Relaxed structures from a DFT study of these cases:
- (cyclopentadienyl)tris(dimethylamido)hafnium adsorbed on a full inhibitor layer of CF3COOH (bound by CF3COOH → C2O2F3* + ½ H2; 6.3 per nm²) on bare Ru(0001)
- the reaction HfCp(NMe2)3 → C11H22HfN3* + H* (by C-H scission; HfCp(NMe2)3 = (cyclopentadienyl)tris(dimethylamido)hafnium) at a full inhibitor layer of CF3COOH (bound by CF3COOH → C2O2F3* + ½ H2; 6.3 per nm²) on bare Ru(0001)
- the reaction HfCp(NMe2)3 → Hf(C5H5)(NMe2)2* + NMe2* (HfCp(NMe2)3 = (cyclopentadienyl)tris(dimethylamido)hafnium) at a full inhibitor layer of CF3COOH (bound by CF3COOH → C2O2F3* + ½ H2; 6.3 per nm²) on bare Ru(0001)
- the reaction [C2F3O2]* + HfCp(NMe2)3 → NMe2* + [C2F3O2]Hf(C5H5)(NMe2)2* (HfCp(NMe2)3 = (cyclopentadienyl)tris(dimethylamido)hafnium) at a full inhibitor layer of CF3COOH (bound by CF3COOH → C2O2F3* + ½ H2; 6.3 per nm²) on bare Ru(0001)
- (cyclopentadienyl)tris(dimethylamido)hafnium adsorbed on a full inhibitor layer of CF3COOH (bound by CF3COOH → C2O2F3* + ½ H2; 6.3 per nm²), less one molecule per cell, on bare Ru(0001)
- the reaction HfCp(NMe2)3 → C11H22HfN3* + H* (by C-H scission; HfCp(NMe2)3 = (cyclopentadienyl)tris(dimethylamido)hafnium) at a full inhibitor layer of CF3COOH (bound by CF3COOH → C2O2F3* + ½ H2; 6.3 per nm²), less one molecule per cell, on bare Ru(0001)
- the reaction HfCp(NMe2)3 → Hf(C5H5)(NMe2)2* + NMe2* (HfCp(NMe2)3 = (cyclopentadienyl)tris(dimethylamido)hafnium) at a full inhibitor layer of CF3COOH (bound by CF3COOH → C2O2F3* + ½ H2; 6.3 per nm²), less one molecule per cell, on bare Ru(0001)
- the reaction [C2F3O2]* + HfCp(NMe2)3 → NMe2* + [C2F3O2]Hf(C5H5)(NMe2)2* (HfCp(NMe2)3 = (cyclopentadienyl)tris(dimethylamido)hafnium) at a full inhibitor layer of CF3COOH (bound by CF3COOH → C2O2F3* + ½ H2; 6.3 per nm²), less one molecule per cell, on bare Ru(0001)

They can include metastable forms and reference structures, such as a clean host or a free molecule. Learned potentials proposed many of the starting structures, and made any amorphous part.

A slab (C29F27H23HfN3O18Ru100), relaxed in r2SCAN+rVV10 with the first 50 atoms held:
201
Lattice="13.485 0 0 -6.7425 11.6784 0 0 0 32.5" pbc="T T F"
Ru 0 1.557 6
Ru 2.697 1.557 6
Ru 5.394 1.557 6
Ru 8.091 1.557 6
Ru 10.788 1.557 6
Ru -1.349 3.893 6
Ru 1.348 3.893 6
Ru 4.045 3.893 6
Ru 6.742 3.893 6
Ru 9.439 3.893 6
Ru -2.697 6.229 6
Ru 0 6.229 6
Ru 2.697 6.229 6
Ru 5.394 6.229 6
Ru 8.091 6.229 6
Ru -4.046 8.564 6
Ru -1.349 8.564 6
Ru 1.348 8.564 6
Ru 4.045 8.564 6
Ru 6.742 8.564 6
Ru -5.394 10.9 6
Ru -2.697 10.9 6
Ru 0 10.9 6
Ru 2.697 10.9 6
Ru 5.394 10.9 6
Ru 1.348 0.779 8.126
Ru 4.045 0.779 8.126
Ru 6.742 0.779 8.126
Ru 9.439 0.779 8.126
Ru 12.136 0.779 8.126
Ru 0 3.114 8.126
Ru 2.697 3.114 8.126
Ru 5.394 3.114 8.126
Ru 8.091 3.114 8.126
Ru 10.788 3.114 8.126
Ru -1.349 5.45 8.126
Ru 1.348 5.45 8.126
Ru 4.045 5.45 8.126
Ru 6.742 5.45 8.126
Ru 9.439 5.45 8.126
Ru -2.697 7.786 8.126
Ru 0 7.786 8.126
Ru 2.697 7.786 8.126
Ru 5.394 7.786 8.126
Ru 8.091 7.786 8.126
Ru -4.046 10.121 8.126
Ru -1.349 10.121 8.126
Ru 1.348 10.121 8.126
Ru 4.045 10.121 8.126
Ru 6.742 10.121 8.126
Ru 8.082 1.56 10.244
Ru 9.44 3.9 10.249
Ru 4.043 8.563 10.238
Ru -2.697 10.9 10.243
Ru 2.695 10.899 10.25
Ru 0.009 1.56 10.253
Ru 2.69 1.555 10.266
Ru 5.396 1.553 10.253
Ru 10.785 1.558 10.257
Ru -1.343 3.895 10.261
Ru 1.353 3.888 10.272
Ru 4.04 3.896 10.261
Ru 6.745 3.891 10.252
Ru -2.695 6.243 10.271
Ru 0.004 6.224 10.265
Ru 2.697 6.224 10.265
Ru 5.391 6.22 10.251
Ru 8.089 6.225 10.261
Ru -4.048 8.559 10.268
Ru -1.35 8.555 10.26
Ru 1.352 8.565 10.261
Ru 6.746 8.564 10.252
Ru -5.398 10.904 10.259
Ru 0.006 10.905 10.255
Ru 5.392 10.895 10.252
Ru 5.388 7.817 12.249
Ru 1.318 0.762 12.322
Ru 4.056 0.77 12.289
Ru 6.758 0.791 12.317
Ru 9.468 0.775 12.277
Ru 12.096 0.798 12.278
Ru -0.008 3.111 12.326
Ru 2.74 3.085 12.322
Ru 5.407 3.129 12.256
Ru 8.113 3.096 12.302
Ru 10.795 3.083 12.264
Ru 1.341 5.426 12.313
Ru 6.74 5.449 12.306
Ru 9.46 5.445 12.295
Ru -1.374 5.459 12.309
Ru 4.057 5.466 12.321
Ru -2.701 7.832 12.34
Ru 0.006 7.796 12.3
Ru 2.721 7.785 12.297
Ru 8.059 7.769 12.309
Ru -4.037 10.119 12.282
Ru -1.345 10.14 12.251
Ru 1.347 10.11 12.313
Ru 4.054 10.124 12.289
Ru 6.72 10.123 12.301
H 10.768 0.013 13.405
O -3.974 10.05 14.344
O 1.049 0.596 14.431
O 4.109 0.889 14.37
O 7.009 0.932 14.424
O 3.093 2.899 14.441
O 8.202 2.852 14.4
O 0.177 3.253 14.419
O 1.27 5.228 14.398
O 9.639 5.333 14.381
O -1.595 5.403 14.414
O 6.825 5.58 14.395
O 4.056 5.732 14.433
O 7.86 7.586 14.418
O 2.888 7.665 14.382
O 0.053 7.968 14.383
O 1.185 9.928 14.408
O 6.644 10.326 14.395
O -2.781 8.146 14.508
C 7.723 1.823 14.931
C 3.73 1.938 14.934
C 0.771 4.217 14.947
C -2.724 5.243 14.927
C 7.368 6.559 14.947
C 3.504 6.726 14.942
C 0.582 8.96 14.927
C -6.364 11.348 14.939
C -3.39 9.135 14.969
C 8.143 1.637 16.401
C 4.187 2.086 16.406
C -2.726 4.774 16.395
C 0.37 9.08 16.442
C 6.717 11.549 16.415
F 12.456 0.777 16.469
F 9.487 1.701 16.498
F -1.916 3.706 16.51
C 0.962 4.182 16.478
C 7.429 6.533 16.489
C 3.623 6.933 16.461
C -3.488 9.366 16.496
F 4.707 3.302 16.61
F 5.142 1.193 16.702
F 4.179 8.15 16.687
F -0.563 10.021 16.667
F 2.256 4.353 16.782
F 9.548 4.385 16.788
F -3.042 10.593 16.809
F 7.777 0.455 16.899
F 8.679 6.75 16.914
F -4.774 9.328 16.877
F 0.571 3.028 17.017
F 7.012 5.374 16.993
F 2.419 6.953 17.049
F 6.666 7.512 17.001
F -0.037 7.954 17.013
F 6.247 10.422 16.971
F 0.285 5.176 17.068
F 4.368 6.021 17.067
F 1.494 9.485 17.072
F 0.974 0.318 17.168
F 7.626 2.594 17.181
F -2.295 5.72 17.234
F -2.804 8.476 17.209
F 3.185 1.897 17.27
H 3.913 10.215 17.602
H 10.448 0.313 18.147
C 3.569 10.934 18.342
H -0.723 11.643 18.601
H 10.639 3.162 18.699
H 3.319 8.55 18.843
H 5.976 2.517 19.042
H 8.974 3.152 19.266
N 3.004 10.558 19.424
C 10.012 3.098 19.592
C 2.854 9.117 19.645
C -0.366 11.576 19.63
H 12.293 1.771 19.683
H 1.794 8.863 19.686
H 0.242 10.657 19.676
N 7.165 1.067 19.999
C 6.372 2.279 20.034
H 10.233 3.971 20.221
N 10.284 1.853 20.301
H -1.227 11.437 20.299
H 6.978 3.126 20.364
C 11.699 1.734 20.606
H 3.309 8.855 20.6
H 5.521 2.173 20.721
Hf 8.903 0.481 20.769
H 11.92 0.787 21.104
H -1.441 2.554 21.25
H 1.484 9.383 22.219
H 4.032 10.208 22.542
C 1.801 10.371 22.519
C 3.145 10.804 22.699
H -0.132 11.439 22.8
C 0.947 11.445 22.849
C 9.858 0.468 23.118
C 8.5 0.875 23.188
H 10.713 1.093 23.322
H 8.147 1.858 23.464

A slab (C29F27H23HfN3O18Ru100), relaxed in r2SCAN+rVV10 with the first 50 atoms held:
201
Lattice="13.485 0 0 -6.7425 11.6784 0 0 0 32.5" pbc="T T F"
Ru 0 1.557 6
Ru 2.697 1.557 6
Ru 5.394 1.557 6
Ru 8.091 1.557 6
Ru 10.788 1.557 6
Ru -1.349 3.893 6
Ru 1.348 3.893 6
Ru 4.045 3.893 6
Ru 6.742 3.893 6
Ru 9.439 3.893 6
Ru -2.697 6.229 6
Ru 0 6.229 6
Ru 2.697 6.229 6
Ru 5.394 6.229 6
Ru 8.091 6.229 6
Ru -4.046 8.564 6
Ru -1.349 8.564 6
Ru 1.348 8.564 6
Ru 4.045 8.564 6
Ru 6.742 8.564 6
Ru -5.394 10.9 6
Ru -2.697 10.9 6
Ru 0 10.9 6
Ru 2.697 10.9 6
Ru 5.394 10.9 6
Ru 1.348 0.779 8.126
Ru 4.045 0.779 8.126
Ru 6.742 0.779 8.126
Ru 9.439 0.779 8.126
Ru 12.136 0.779 8.126
Ru 0 3.114 8.126
Ru 2.697 3.114 8.126
Ru 5.394 3.114 8.126
Ru 8.091 3.114 8.126
Ru 10.788 3.114 8.126
Ru -1.349 5.45 8.126
Ru 1.348 5.45 8.126
Ru 4.045 5.45 8.126
Ru 6.742 5.45 8.126
Ru 9.439 5.45 8.126
Ru -2.697 7.786 8.126
Ru 0 7.786 8.126
Ru 2.697 7.786 8.126
Ru 5.394 7.786 8.126
Ru 8.091 7.786 8.126
Ru -4.046 10.121 8.126
Ru -1.349 10.121 8.126
Ru 1.348 10.121 8.126
Ru 4.045 10.121 8.126
Ru 6.742 10.121 8.126
Ru 8.08 1.56 10.239
Ru 9.439 3.899 10.249
Ru 4.043 8.562 10.238
Ru -2.697 10.903 10.246
Ru 2.696 10.898 10.247
Ru 0.01 1.56 10.251
Ru 2.692 1.56 10.254
Ru 5.396 1.556 10.258
Ru 10.786 1.557 10.256
Ru -1.344 3.894 10.263
Ru 1.349 3.886 10.271
Ru 4.044 3.899 10.27
Ru 6.747 3.889 10.259
Ru -2.697 6.242 10.272
Ru 0.001 6.223 10.263
Ru 2.696 6.225 10.268
Ru 5.39 6.219 10.252
Ru 8.09 6.227 10.263
Ru -4.047 8.562 10.271
Ru -1.352 8.556 10.254
Ru 1.351 8.562 10.26
Ru 6.746 8.565 10.253
Ru -5.398 10.904 10.26
Ru 0.004 10.901 10.251
Ru 5.394 10.895 10.254
Ru 5.387 7.819 12.25
Ru 4.058 0.742 12.264
Ru 1.336 0.761 12.324
Ru 6.745 0.766 12.315
Ru 9.467 0.775 12.271
Ru 12.096 0.798 12.278
Ru -0.009 3.108 12.329
Ru 2.733 3.085 12.319
Ru 5.387 3.114 12.298
Ru 8.117 3.09 12.297
Ru 10.793 3.081 12.265
Ru 1.338 5.426 12.309
Ru 9.458 5.442 12.298
Ru -1.375 5.46 12.309
Ru 4.046 5.48 12.323
Ru 6.747 5.455 12.303
Ru -2.702 7.832 12.344
Ru 0.003 7.794 12.298
Ru 2.719 7.786 12.3
Ru 8.06 7.77 12.309
Ru -4.031 10.129 12.289
Ru 1.345 10.107 12.302
Ru 4.055 10.124 12.288
Ru 6.724 10.123 12.303
Ru -1.355 10.154 12.251
H 10.772 0.013 13.402
O 1.052 0.599 14.423
O 7.077 0.858 14.398
O 3.019 2.84 14.429
O 8.203 2.821 14.384
O 5.263 3.033 14.392
O 0.167 3.256 14.422
O 1.267 5.228 14.394
O 9.641 5.316 14.387
O -1.595 5.409 14.413
O 6.829 5.592 14.391
O 4.04 5.746 14.448
O 7.869 7.594 14.415
O 2.893 7.689 14.392
O 0.044 7.97 14.382
O 1.184 9.925 14.384
O -3.935 10.08 14.358
O 6.662 10.319 14.395
O -2.789 8.145 14.511
C 7.738 1.783 14.91
C 4.161 2.803 14.939
C 0.769 4.216 14.944
C -2.72 5.237 14.929
C 7.378 6.566 14.943
C 0.58 8.965 14.914
C -6.352 11.348 14.933
C 3.506 6.752 14.957
C -3.371 9.146 14.978
C 8.14 1.617 16.385
C 4.285 2.333 16.409
C -2.704 4.763 16.396
C 0.408 9.104 16.43
C 6.734 11.554 16.408
F 12.486 0.8 16.457
F 5.174 1.323 16.474
F 9.493 1.606 16.47
F -1.883 3.702 16.499
C 0.979 4.189 16.472
C 7.452 6.537 16.483
C 3.645 6.966 16.478
C -3.453 9.376 16.505
F 4.193 8.183 16.706
F -0.523 10.036 16.683
F 2.281 4.371 16.755
F 9.581 4.359 16.806
F -3.002 10.602 16.81
F 7.713 0.481 16.933
F 3.14 1.884 16.906
F 8.709 6.745 16.896
F -4.735 9.337 16.901
F 0.602 3.041 17.029
F 7.035 5.379 16.99
F 6.701 7.519 17.005
F 0.034 7.981 17.031
F 1.556 9.528 16.999
F 6.244 10.436 16.964
F 7.691 2.628 17.134
F 0.311 5.187 17.066
F 4.404 6.053 17.065
F 2.449 6.972 17.083
F 0.992 0.31 17.165
F 4.747 3.315 17.199
F -2.272 5.71 17.233
F -2.763 8.484 17.21
H 3.9 10.321 17.708
H 10.85 0.418 18.229
C 3.698 11.112 18.427
H 9.709 2.297 18.793
H 11.453 2.613 18.798
H 2.833 8.869 18.906
H 6.015 0.762 19.054
H 6.552 3.191 19.108
C 10.518 2.804 19.338
H 10.297 3.875 19.274
N 2.996 10.905 19.472
H 1.377 9.579 19.617
C 2.466 9.55 19.671
C 7.101 3.056 20.043
H 7.96 3.727 20.034
C 6.412 0.753 20.075
N 7.528 1.676 20.207
H -0.018 11.399 20.283
N 10.589 2.358 20.731
H 2.755 9.192 20.656
H 5.594 0.999 20.767
Hf 9.238 0.905 20.918
H 6.437 3.355 20.866
H -0.906 2.963 21.052
H -2.125 4.19 21.403
C 11.575 3.116 21.466
H 3.797 10.027 22.412
H 1.103 10.186 22.38
H 11.586 2.83 22.516
C 3.204 10.886 22.683
C 1.787 10.973 22.663
C 10.453 0.444 23.122
C 8.164 0.59 23.098
H 11.497 0.695 23.218
H 7.158 0.969 23.192
C 9.357 1.308 23.363
H 9.416 2.336 23.69

A slab (C18F27O18Ru100), relaxed in r2SCAN+rVV10 with the first 50 atoms held:
163
Lattice="13.485 0 0 -6.7425 11.6784 0 0 0 25" pbc="T T F"
Ru 0 1.557 6
Ru 2.697 1.557 6
Ru 5.394 1.557 6
Ru 8.091 1.557 6
Ru 10.788 1.557 6
Ru -1.349 3.893 6
Ru 1.348 3.893 6
Ru 4.045 3.893 6
Ru 6.742 3.893 6
Ru 9.439 3.893 6
Ru -2.697 6.229 6
Ru 0 6.229 6
Ru 2.697 6.229 6
Ru 5.394 6.229 6
Ru 8.091 6.229 6
Ru -4.046 8.564 6
Ru -1.349 8.564 6
Ru 1.348 8.564 6
Ru 4.045 8.564 6
Ru 6.742 8.564 6
Ru -5.394 10.9 6
Ru -2.697 10.9 6
Ru 0 10.9 6
Ru 2.697 10.9 6
Ru 5.394 10.9 6
Ru 1.348 0.779 8.126
Ru 4.045 0.779 8.126
Ru 6.742 0.779 8.126
Ru 9.439 0.779 8.126
Ru 12.136 0.779 8.126
Ru 0 3.114 8.126
Ru 2.697 3.114 8.126
Ru 5.394 3.114 8.126
Ru 8.091 3.114 8.126
Ru 10.788 3.114 8.126
Ru -1.349 5.45 8.126
Ru 1.348 5.45 8.126
Ru 4.045 5.45 8.126
Ru 6.742 5.45 8.126
Ru 9.439 5.45 8.126
Ru -2.697 7.786 8.126
Ru 0 7.786 8.126
Ru 2.697 7.786 8.126
Ru 5.394 7.786 8.126
Ru 8.091 7.786 8.126
Ru -4.046 10.121 8.126
Ru -1.349 10.121 8.126
Ru 1.348 10.121 8.126
Ru 4.045 10.121 8.126
Ru 6.742 10.121 8.126
Ru 8.085 1.555 10.246
Ru 9.44 3.897 10.25
Ru 4.04 8.567 10.239
Ru -2.697 10.903 10.248
Ru 2.696 10.9 10.248
Ru 0.004 1.556 10.25
Ru 2.692 1.559 10.253
Ru 5.397 1.555 10.259
Ru 10.786 1.557 10.253
Ru -1.345 3.892 10.264
Ru 1.347 3.886 10.266
Ru 4.044 3.897 10.265
Ru 6.748 3.887 10.255
Ru -2.697 6.24 10.272
Ru 0 6.224 10.262
Ru 2.696 6.224 10.264
Ru 5.39 6.217 10.25
Ru 8.09 6.225 10.26
Ru -4.046 8.562 10.268
Ru -1.352 8.555 10.257
Ru 1.349 8.564 10.261
Ru 6.747 8.565 10.251
Ru -5.399 10.903 10.259
Ru 0.007 10.902 10.255
Ru 5.393 10.898 10.251
Ru 5.386 7.815 12.248
Ru 4.057 0.745 12.266
Ru 1.328 0.759 12.324
Ru 6.753 0.771 12.322
Ru 9.479 0.766 12.265
Ru 12.084 0.788 12.267
Ru -0.007 3.105 12.327
Ru 2.733 3.084 12.313
Ru 5.386 3.115 12.297
Ru 8.116 3.086 12.3
Ru 10.793 3.069 12.269
Ru 1.336 5.423 12.305
Ru 9.459 5.44 12.3
Ru -1.379 5.458 12.312
Ru 4.044 5.478 12.32
Ru 6.745 5.454 12.299
Ru -2.704 7.833 12.345
Ru 0.004 7.796 12.304
Ru 2.722 7.782 12.293
Ru 8.062 7.768 12.305
Ru -4.033 10.127 12.283
Ru 1.352 10.11 12.311
Ru 4.054 10.141 12.278
Ru 6.717 10.129 12.296
Ru -1.353 10.152 12.256
O -3.932 10.084 14.333
O 1.039 0.589 14.403
O 7.093 0.868 14.383
O 3.013 2.834 14.396
O 8.198 2.832 14.369
O 5.252 3.041 14.371
O 0.169 3.256 14.397
O 1.26 5.226 14.37
O 9.64 5.313 14.374
O -1.602 5.399 14.396
O 6.825 5.599 14.368
O 4.038 5.741 14.421
O 7.862 7.599 14.386
O 2.908 7.686 14.358
O 0.065 7.98 14.37
O 1.213 9.922 14.379
O 6.629 10.328 14.361
O -2.791 8.152 14.486
C 7.737 1.8 14.918
C 4.151 2.8 14.923
C 0.766 4.215 14.93
C -2.724 5.228 14.928
C 7.371 6.574 14.928
C 3.512 6.75 14.941
C 0.609 8.965 14.922
C -6.385 11.352 14.921
C -3.372 9.151 14.964
F 12.434 0.813 16.382
F 5.147 1.298 16.415
C 8.113 1.644 16.41
C 4.269 2.314 16.389
C -2.705 4.768 16.405
C 0.421 9.093 16.446
C 6.666 11.561 16.389
F 9.455 1.66 16.499
F -1.884 3.712 16.498
C 0.98 4.184 16.46
C 7.444 6.55 16.47
C 3.642 6.973 16.464
C -3.462 9.385 16.492
F -0.528 10.026 16.642
F 2.288 4.363 16.714
F 4.181 8.182 16.669
F 9.582 4.379 16.811
F -3.008 10.609 16.778
F 7.683 0.499 16.916
F 3.116 1.865 16.859
F 8.706 6.762 16.859
F -4.751 9.353 16.857
F 6.169 10.447 16.916
F 0.605 3.036 16.998
F 0.319 5.184 17.042
F 7.031 5.394 16.963
F 4.402 6.051 17.036
F 2.438 6.96 17.036
F 6.694 7.536 16.969
F 0.006 7.961 16.995
F 1.536 9.498 17.044
F 0.923 0.315 17.146
F 7.619 2.648 17.13
F 4.732 3.282 17.176
F -2.262 5.735 17.204
F -2.785 8.49 17.191

A slab (C29F27H23HfN3O18Ru100), relaxed in r2SCAN+rVV10 with the first 50 atoms held:
201
Lattice="13.485 0 0 -6.7425 11.6784 0 0 0 32.5" pbc="T T F"
Ru 0 1.557 6
Ru 2.697 1.557 6
Ru 5.394 1.557 6
Ru 8.091 1.557 6
Ru 10.788 1.557 6
Ru -1.349 3.893 6
Ru 1.348 3.893 6
Ru 4.045 3.893 6
Ru 6.742 3.893 6
Ru 9.439 3.893 6
Ru -2.697 6.229 6
Ru 0 6.229 6
Ru 2.697 6.229 6
Ru 5.394 6.229 6
Ru 8.091 6.229 6
Ru -4.046 8.564 6
Ru -1.349 8.564 6
Ru 1.348 8.564 6
Ru 4.045 8.564 6
Ru 6.742 8.564 6
Ru -5.394 10.9 6
Ru -2.697 10.9 6
Ru 0 10.9 6
Ru 2.697 10.9 6
Ru 5.394 10.9 6
Ru 1.348 0.779 8.126
Ru 4.045 0.779 8.126
Ru 6.742 0.779 8.126
Ru 9.439 0.779 8.126
Ru 12.136 0.779 8.126
Ru 0 3.114 8.126
Ru 2.697 3.114 8.126
Ru 5.394 3.114 8.126
Ru 8.091 3.114 8.126
Ru 10.788 3.114 8.126
Ru -1.349 5.45 8.126
Ru 1.348 5.45 8.126
Ru 4.045 5.45 8.126
Ru 6.742 5.45 8.126
Ru 9.439 5.45 8.126
Ru -2.697 7.786 8.126
Ru 0 7.786 8.126
Ru 2.697 7.786 8.126
Ru 5.394 7.786 8.126
Ru 8.091 7.786 8.126
Ru -4.046 10.121 8.126
Ru -1.349 10.121 8.126
Ru 1.348 10.121 8.126
Ru 4.045 10.121 8.126
Ru 6.742 10.121 8.126
Ru 8.091 1.558 10.246
Ru 10.78 1.56 10.23
Ru 4.045 8.563 10.245
Ru 0.005 10.894 10.237
Ru 2.689 10.893 10.235
Ru 5.399 10.896 10.248
Ru 0.015 1.565 10.252
Ru 2.695 1.556 10.277
Ru 5.386 1.558 10.259
Ru -1.341 3.895 10.26
Ru 1.361 3.891 10.269
Ru 4.057 3.895 10.282
Ru 6.741 3.894 10.252
Ru 9.447 3.898 10.261
Ru -2.698 6.234 10.274
Ru -0.003 6.222 10.264
Ru 2.703 6.226 10.264
Ru 5.395 6.22 10.254
Ru 8.093 6.229 10.267
Ru -4.049 8.563 10.27
Ru -1.351 8.552 10.256
Ru 1.351 8.555 10.258
Ru 6.748 8.569 10.259
Ru -5.397 10.905 10.27
Ru -2.703 10.903 10.25
Ru 12.121 0.799 12.229
Ru -1.347 10.134 12.242
Ru 1.323 0.775 12.333
Ru 4.04 0.777 12.31
Ru 6.74 0.758 12.263
Ru 9.423 0.769 12.275
Ru 0.028 3.137 12.307
Ru 2.744 3.096 12.326
Ru 5.472 3.1 12.325
Ru 8.123 3.125 12.258
Ru 10.774 3.068 12.275
Ru 1.349 5.447 12.294
Ru 9.454 5.432 12.311
Ru -1.385 5.45 12.325
Ru 4.059 5.479 12.328
Ru 6.753 5.464 12.307
Ru -2.702 7.821 12.325
Ru -0.003 7.781 12.303
Ru 2.725 7.784 12.297
Ru 5.392 7.817 12.25
Ru 8.065 7.778 12.309
Ru -4.033 10.118 12.3
Ru 1.325 10.093 12.287
Ru 4.048 10.135 12.271
Ru 6.719 10.138 12.324
H 12.3 1.034 14.012
H 4.113 10.669 14.113
H 9.439 0.22 14.188
O 6.835 0.791 14.328
H 10.808 2.107 14.256
O 4.011 0.926 14.406
O 3.005 2.939 14.444
O 6.137 2.934 14.425
O 0.231 3.34 14.391
O 1.292 5.327 14.372
O 9.604 5.254 14.429
O 6.831 5.639 14.389
O 4.068 5.785 14.439
O 7.888 7.63 14.412
O 2.918 7.726 14.386
O 0.043 7.918 14.412
O -2.753 8.08 14.449
O 1.075 9.919 14.351
O -3.923 10.007 14.382
O 6.689 10.365 14.442
O 1.114 0.623 14.495
O -1.633 5.368 14.452
C 11.574 1.474 14.837
C 6.708 1.911 14.871
C 0.806 4.315 14.92
C 7.383 6.61 14.942
C 0.555 8.932 14.924
C 3.463 11.327 14.861
C 3.618 1.976 14.959
C -2.756 5.208 14.978
C 3.542 6.792 14.952
C -3.316 9.074 14.957
C -6.257 11.346 14.997
H -1.23 2.132 15.36
H 2.883 10.607 15.428
N 11.005 0.478 15.565
F 8.797 2.334 15.736
C 7.548 2.019 16.158
C 0.983 4.284 16.445
C 4.003 2.127 16.458
C -2.732 4.814 16.479
C 7.46 6.581 16.48
C 3.699 7.012 16.473
C 0.5 9.086 16.456
C -3.263 9.249 16.489
C -6.327 11.317 16.547
F -1.904 3.753 16.629
F 4.506 3.332 16.702
F 4.238 8.23 16.687
F 7.633 0.851 16.799
F 4.928 1.217 16.802
F 2.26 4.467 16.774
F -0.351 10.073 16.764
F -2.816 10.47 16.796
F 9.574 4.427 16.947
F 8.732 6.731 16.876
F 1.702 9.451 16.944
F 7.155 2.94 17.02
F 0.6 3.103 16.953
F 0.275 5.246 17.044
F 7 5.453 16.994
F 4.473 6.1 17.043
F 6.761 7.601 17.002
F -4.498 9.146 17.009
F 6.581 10.23 16.999
F 2.513 6.995 17.088
F 0.114 7.982 17.077
F -2.493 8.351 17.085
F -5.145 11.501 17.08
F -0.355 0.712 17.156
F 2.954 1.942 17.274
F -2.268 5.794 17.25
H 2.751 11.277 17.84
H 10.451 1.02 18.081
C 9.943 0.202 18.628
H -0.957 3.625 18.662
H 7.684 8.933 19.105
H 9.149 0.652 19.239
Hf 12.537 0.494 19.34
H 5.965 9.234 19.33
H 3.069 9.286 19.4
N 4.137 11.091 19.423
C -0.875 3.003 19.536
H -4.198 10.546 19.565
H 1.324 2.711 19.727
C 6.951 9.428 19.748
N -6.253 10.863 19.829
C 0.331 2.531 20.114
H 10.487 2.743 20.146
C 3.493 10 20.116
H 2.136 0.438 20.25
C 11.534 2.556 20.335
C -4.878 11.063 20.252
H 7.009 8.97 20.744
H 4.207 9.475 20.749
H 2.671 10.363 20.749
C -0.007 1.771 21.255
H -4.706 10.654 21.257
C 12.064 1.775 21.388
H 0.681 1.261 21.91
H 11.496 1.278 22.16
